Relaxed surfaces of NInZn3Cd12Te15 (R3m)

Miller indices refer to the conventional cell with roughly a = 17.8 Å, c = 10.9 Å. A slab's termination, or an adsorbate's site, needn't be the most stable one. Unless it was free, the lattice is the bulk crystal's, which may come from another functional.

A (11-20) slab (24 Cd, 2 In, 2 N, 30 Te and 6 Zn atoms), relaxed in r2SCAN with the first 31 atoms held:
64
Lattice="11.0062 0 0 -3.6687 10.4165 0 0 0 30.3643" pbc="T T F"
Cd 7.367 2.648 11.828
Te 4.506 2.683 11.828
N 1 5.208 11.828
In 3.118 5.208 11.828
Cd 0.196 7.278 11.828
Te -2.655 7.893 11.828
Zn -3.598 10.402 11.828
Te 4.717 10.406 11.828
Cd 0.196 4.173 13.621
Te 0.851 1.37 13.946
Te 4.506 6.471 14.015
Cd 7.367 6.489 14.046
Cd 3.644 1.223 14.104
Te 0.851 8.961 14.093
Cd 3.644 9.172 14.142
Te 8.352 3.866 14.153
Te 0.851 5.294 16.211
Cd 10.982 0.022 16.26
Te 4.717 2.61 16.329
Zn 7.408 2.611 16.326
Te -2.62 7.818 16.348
Cd 3.644 5.23 16.417
Zn 0.071 7.82 16.351
Te 8.188 0.085 16.466
Cd -0.025 3.963 18.535
Te 1.014 9.074 18.524
Cd 3.699 1.28 18.631
Te 8.188 3.753 18.584
Cd 7.313 6.431 18.574
Te 0.838 1.263 18.662
Te 4.519 6.578 18.732
Te 8.157 0.07 7.032
Te 4.72 2.448 7.09
Te -2.722 7.744 7.092
Te 0.697 5.132 7.276
Cd 3.386 4.769 7.766
Zn 7.178 2.294 7.917
Zn -0.277 7.444 7.906
Cd 7.109 10.139 7.85
Cd 3.698 9.232 9.415
Cd 3.689 1.278 9.45
Cd 7.381 6.576 9.511
Te 8.361 3.926 9.552
Te 0.889 8.999 9.613
Te 0.89 1.405 9.747
Te 4.507 6.499 9.651
Cd 0.256 4.246 9.961
Cd 3.868 9.391 18.972
N 8.351 0 20.76
Te 1.06 5.249 20.817
Cd 7.547 2.071 20.939
Te 4.661 2.729 20.861
Zn 3.758 5.277 20.943
Te 8.229 7.854 20.877
In 6.793 10.372 20.87
Cd 0.122 7.952 20.98
Cd 3.732 9.097 22.207
Cd 3.312 0.934 22.483
Cd -0.269 3.557 22.526
Cd 6.999 5.94 22.524
Te 0.629 1.011 23.235
Te 4.392 6.528 23.159
Te 8.119 3.563 23.324
Te 1.126 9.173 23.288

A (11-20) slab (24 Cd, 2 In, 2 N, 30 Te and 6 Zn atoms), relaxed in r2SCAN:
64
Lattice="11.0062 0 0 -3.6687 10.4165 0 0 0 32.4467" pbc="T T F"
Te 4.437 2.324 6.859
Te 4.791 10.413 7.221
Zn 6.88 1.853 7.511
Cd 4.429 4.604 8.151
Te 0.735 1.081 9.221
Te 8.165 3.749 9.245
Te 1.117 9.085 9.3
Cd 3.553 1.146 9.472
Te 4.459 6.743 9.708
Cd 3.812 9.87 9.752
Cd -0.134 3.563 9.977
Cd 7.132 6.115 10.171
In 10.459 0.13 11.57
Te 4.658 2.73 11.606
Cd 0.169 8.066 11.644
N 8.35 0.143 11.693
Cd 7.533 2.209 11.695
Zn 3.737 5.221 11.803
Te 1.041 5.298 11.769
Te -2.743 8.035 11.78
Cd 3.87 9.494 13.435
Te 0.851 1.343 13.835
Cd 3.705 1.354 13.875
Te 4.533 6.682 13.861
Te 8.197 3.879 13.957
Cd -0.007 4.033 14.101
Cd 7.34 6.573 14.055
Te 1.035 9.156 14.076
Te 8.206 0.181 16.051
Te 4.726 2.721 16.162
Zn 7.413 2.7 16.204
Cd 3.664 5.35 16.193
Zn 0.075 7.909 16.243
Cd -0.005 0.142 16.253
Te -2.611 7.929 16.285
Te 0.869 5.389 16.396
Cd 3.662 9.241 18.346
Cd 3.671 1.365 18.392
Te 8.373 3.948 18.371
Te 0.86 9.087 18.49
Te 0.865 1.474 18.586
Te 4.52 6.551 18.612
Cd 7.374 6.562 18.572
Cd 0.202 4.286 19.012
Zn 0.069 0.013 20.644
Te 8.379 0.09 20.678
Te 4.594 2.827 20.666
Cd 7.507 2.858 20.803
N 1.012 5.351 20.754
Cd 0.196 7.417 20.751
Te -2.679 7.938 20.841
In 3.122 5.338 20.876
Cd 3.464 0.907 22.275
Cd 3.534 8.771 22.47
Te 0.791 1.534 22.739
Cd 0.143 4.662 22.695
Cd 7.222 6.354 22.974
Te 8.455 3.877 23.147
Te 4.404 6.29 23.226
Te 0.827 8.958 23.202
Cd -2.909 9.812 24.295
Zn -0.458 7.061 24.936
Te 1.122 5.205 25.226
Te 8.106 7.533 25.588

A (10-11) slab (24 Cd, 2 In, 2 N, 30 Te and 6 Zn atoms), relaxed in r2SCAN with the first 31 atoms held:
64
Lattice="11.0437 0 0 -3.6937 10.4077 0 0 0 30.2311" pbc="T T F"
Te 2.677 0.12 11.596
Te -0.782 2.563 11.596
Te 6.354 5.206 11.647
Te 2.781 7.729 11.647
Cd 7.445 2.586 11.657
Cd -0.053 7.881 11.657
Zn 0.035 0.05 11.756
Te 2.781 3.938 13.829
Cd 3.665 1.245 13.965
Te 6.493 1.392 14.043
Cd -0.053 3.87 13.965
Cd 7.338 6.546 13.976
Te -0.86 6.585 14.043
Cd 3.715 9.104 13.976
Te 6.516 9.226 13.972
Te 10.027 2.487 16.222
Zn 7.385 2.66 16.242
Cd 3.715 5.26 16.188
Zn 0.037 7.85 16.242
Te -1.01 10.281 16.222
Te 6.516 5.195 16.291
Te 2.717 7.878 16.291
Cd 7.172 10.156 16.656
Te 6.568 1.26 18.334
Te -1.01 6.611 18.334
Cd 3.751 1.3 18.385
Cd -0.029 3.97 18.385
Cd 7.172 7.049 18.444
Cd 4.244 9.117 18.444
N 6.464 9.152 18.506
Te 2.799 3.964 18.552
Te 6.351 5.094 7.011
Te 2.676 7.689 7.011
Te 2.977 0.187 7.075
Te -0.82 2.868 7.075
Cd 0.319 0.451 7.792
Zn 7.745 3.057 7.838
Zn 0.29 8.321 7.838
Cd 3.707 5.249 8.016
Cd 7.36 6.466 9.226
Cd 3.632 9.098 9.226
Te 6.409 1.387 9.344
Cd 3.526 1.88 9.333
Cd 0.592 3.952 9.333
Te -0.836 6.504 9.344
N 2.808 3.975 9.571
Te 6.455 9.141 9.614
In 3.504 4.962 11.298
In 7.148 10.121 20.255
Te 10.072 2.48 20.628
Te 6.314 5.25 20.578
Te 2.835 7.706 20.578
Te -1.032 10.322 20.628
Cd 7.21 2.56 20.757
Zn 3.666 5.191 20.796
Cd 0.001 7.651 20.757
Cd 3.838 1.672 22.42
Cd 0.292 4.176 22.42
Cd 7.625 6.783 22.434
Cd 3.842 9.455 22.434
Te 6.585 9.324 22.925
Te 2.946 4.171 23.118
Te 6.462 1.436 23.25
Te -0.808 6.57 23.25

A (41-50) slab (36 Cd, 3 In, 3 N, 45 Te and 9 Zn atoms), relaxed in r2SCAN with the first 32 atoms held:
96
Lattice="11.0062 0 0 -3.6687 27.5595 0 0 0 23.9501" pbc="T T F"
Te 4.717 3.945 10.638
Zn 7.408 3.948 10.635
Te 0.851 10.679 10.604
In -0.551 17.717 10.645
N 8.338 17.717 10.645
Cd 7.313 24.538 10.6
Cd 3.644 10.862 10.719
Te 4.519 24.626 10.797
Cd 7.533 19.673 11.322
Te 0.851 6.52 11.404
Te 8.188 13.397 11.389
Te 1.014 27.052 11.418
Cd -0.025 13.206 11.49
Te 4.683 20.254 11.524
Cd 3.644 6.393 11.579
Cd 7.533 16.152 12
Cd 3.865 27.168 12.022
Te 1.048 22.628 12.346
Zn 3.74 22.625 12.345
Te 0.838 1.909 12.401
Cd 3.699 1.936 12.378
Zn 0.071 8.861 12.364
Te 8.386 8.86 12.36
Te 4.683 15.687 12.402
Te 8.188 4.288 13.142
Cd 7.313 11.366 13.135
Te 0.838 18.194 13.125
Cd -0.025 4.502 13.165
Cd 3.699 18.201 13.159
Cd 0.03 25.14 13.216
Te -2.831 25.173 13.228
Te 4.519 11.358 13.351
Te 4.308 0.644 7.013
Te 4.32 21.536 7.026
Te 7.847 14.671 7.15
Te 0.814 3.408 7.689
N 0.595 7.736 7.677
Te 7.969 10.385 7.839
Te 0.697 24.15 7.824
Te 4.754 17.273 7.922
Cd -0.548 9.441 8.218
Cd -0.758 14.726 8.154
Zn 6.391 21.716 8.3
Cd 6.493 0.907 8.432
Cd 3.382 2.883 8.413
Cd 3.279 23.659 8.501
Cd -0.225 5.868 8.582
In 2.306 7.992 8.605
Te 7.995 5.633 8.713
Te 4.574 12.599 8.724
Te 0.634 19.434 8.72
Te -2.727 26.38 8.722
Cd 7.327 16.934 8.876
Zn -0.121 26.39 8.95
Zn 7.204 12.697 8.956
Cd 3.461 19.48 9.044
Cd 0.338 1.392 9.601
Cd 0.288 22.065 9.647
Cd 7.753 8.229 9.66
Cd 4.138 15.167 9.665
Te 4.68 8.329 9.771
Te -2.69 21.976 9.812
Te 1.072 15.365 9.956
Te 8.443 1.534 10.102
N 8.313 -0.001 14.041
Te -2.679 20.453 13.991
Te 1.121 13.687 14.057
In 10.445 0.038 14.235
Te 4.721 6.718 14.172
Cd 7.04 22.861 14.235
Cd 7.343 1.913 14.332
Zn 3.888 13.883 14.294
Cd 7.654 6.905 14.372
Cd -0.243 16.033 14.438
Cd 0.207 20.781 14.401
Cd 3.421 9.117 14.466
Te 0.735 9.177 14.927
Te 8.085 16.294 14.902
Te 4.415 23.243 14.875
Cd 3.485 26.023 15.023
Te 4.628 2.391 15.076
Zn 3.389 4.724 15.109
Zn 6.888 18.637 15.107
Cd -0.432 11.73 15.205
Te 0.986 4.492 15.853
Te 7.995 11.535 15.933
Te 4.499 18.484 15.896
Te 0.943 25.476 15.896
Cd 2.999 0.168 15.961
Cd 6.77 13.997 16.037
Cd 3.231 20.933 16.13
Cd -0.395 6.838 16.222
Te 0.4 0.323 16.76
Te 4.207 14.304 16.752
Te 8.098 7.188 17.029
Te 0.713 21.138 17.023

A (32-51) slab (36 Cd, 3 In, 3 N, 45 Te and 9 Zn atoms), relaxed in r2SCAN with the first 32 atoms held:
96
Lattice="11.0437 0 0 3.6189 27.476 0 0 0 23.9557" pbc="T T F"
Te 10.131 6.348 10.598
Cd 7.284 27.027 10.612
Cd 7.297 6.386 10.746
Cd 11.594 13.285 10.694
N 2.77 13.352 10.717
Cd 3.677 20.154 10.734
Te 6.478 20.243 10.651
Te 10.112 27.131 10.742
Te 10.027 2.001 11.412
In 3.473 15.239 11.373
Cd 11.065 8.892 11.515
Te 6.316 15.683 11.528
Zn 7.385 2.052 11.578
Te 2.822 8.911 11.635
Te 9.997 22.515 11.661
Cd 3.479 11.722 12.049
Cd 7.135 22.705 12.071
Te 6.34 11.319 12.253
Te 13.88 24.945 12.349
Te 2.799 4.564 12.428
Cd 7.3 18.221 12.41
Te 10.146 18.294 12.435
Cd 11.064 25.009 12.36
Cd 11.015 4.402 12.465
Cd 10.991 0.04 13.191
Te 10.224 13.652 13.22
Zn 3.692 6.963 13.259
Cd 7.407 13.71 13.251
Zn 11.043 20.691 13.268
Te 13.723 20.744 13.287
Te 6.4 27.395 13.284
Te 6.333 6.82 13.357
Te 10.258 23.948 6.973
Te 2.995 10.49 7.143
Te 6.954 17.205 7.125
N 10.44 3.335 7.709
Te 2.894 5.872 7.828
Te 10.142 19.645 7.859
Te 13.992 26.326 7.89
Te 6.39 12.657 8.011
Cd 11.637 10.519 8.171
Cd 4.624 17.325 8.286
Cd 8.547 3.506 8.44
In 11.453 4.949 8.396
Cd 8.052 24.05 8.376
Cd 11.36 26.003 8.499
Te 2.955 1.337 8.609
Cd 11.19 1.456 8.618
Zn 7.769 19.188 8.612
Te 6.586 8.328 8.824
Te 10.416 15.003 8.761
Te 13.908 22.077 8.826
Cd 3.784 8.372 8.992
Cd 3.792 12.575 8.954
Cd 7.637 14.951 8.996
Cd 11.128 21.997 9.029
Cd 3.442 3.803 9.747
Zn 6.99 10.748 9.722
Cd 10.612 17.593 9.713
Zn 3.315 24.491 9.756
Te 6.366 3.827 9.92
Te 2.579 17.56 9.95
Te 9.839 10.957 10.044
Te 6.105 24.488 10.111
Te 6.296 2.316 13.988
Te 2.626 16.017 14.007
N 6.474 23.148 14.132
Te 10.023 9.373 14.159
Cd 3.867 18.479 14.279
Cd 7.067 9.481 14.361
Zn 11.265 11.627 14.36
Cd 10.741 16.249 14.409
Cd 4.213 23.18 14.365
In 7.372 25.011 14.358
Cd 3.429 2.636 14.46
Cd 7.596 4.674 14.496
Te 2.723 11.706 14.91
Te 6.472 18.823 15.101
Cd 7.621 21.558 15.061
Te 10.061 25.277 15.146
Cd 7.731 0.317 15.218
Te 10.226 4.786 15.214
Cd 11.494 7.325 15.243
Cd 4.188 14.066 15.277
Te 3.058 6.986 15.842
Te 10.167 20.818 15.782
Te 10.328 0.259 15.972
Te 6.783 14.247 15.986
Zn 7.757 16.648 16.04
Zn 0.395 2.562 16.146
Cd 4.141 9.494 16.126
Cd 11.837 22.971 16.071
Te 6.592 10.148 16.947
Te 3.239 23.638 16.876
Te 2.706 2.823 17.047
Te 10.074 16.821 16.964
